Relaxed structures from a DFT study of the gas-phase oxidative addition Pt(CH3)2 + Si2H6 → Pt(SiH3)2(CH3)2

They can include metastable forms and fragments. Learned potentials proposed many of the starting structures.

A free molecule (2 C, 12 H, 1 Pt and 2 Si atoms, singlet), relaxed in ωB97X-D3(BJ):
17
pbc="F F F"
Pt 0.652 -0.064 -0.106
C 0.698 -1.67 -1.441
H 0.179 -2.636 -1.342
H 1.783 -1.899 -1.373
H 0.479 -1.276 -2.446
C 1.422 1.458 1.097
H 2.452 1.48 0.682
H 1.091 2.508 1.139
H 1.462 1.08 2.13
Si -1.097 -1.461 0.36
H -0.625 -2.733 0.969
H -2.041 -1.76 -0.743
H -1.873 -0.733 1.407
Si -0.852 1.656 -0.044
H -1.325 2.095 1.291
H -2.043 1.124 -0.77
H -0.361 2.831 -0.811

An intermediate (2 C, 12 H, 1 Pt and 2 Si atoms, singlet), relaxed in ωB97X-D3(BJ):
17
pbc="F F F"
Pt -0.054 -0.458 -0.12
C 1.597 -0.528 -1.339
H 2.419 0.058 -0.901
H 1.394 -0.15 -2.352
H 1.935 -1.575 -1.419
C 1.171 -1.14 1.38
H 1.007 -0.568 2.308
H 0.912 -2.194 1.583
H 2.238 -1.09 1.12
Si -1.401 1.366 -1.101
H -0.936 -0.092 -1.615
H -0.46 2.422 -1.534
H -2.641 1.433 -1.918
Si -1.723 0.887 1.112
H -1 1.623 2.171
H -1.319 -0.678 1.108
H -3.138 0.683 1.516
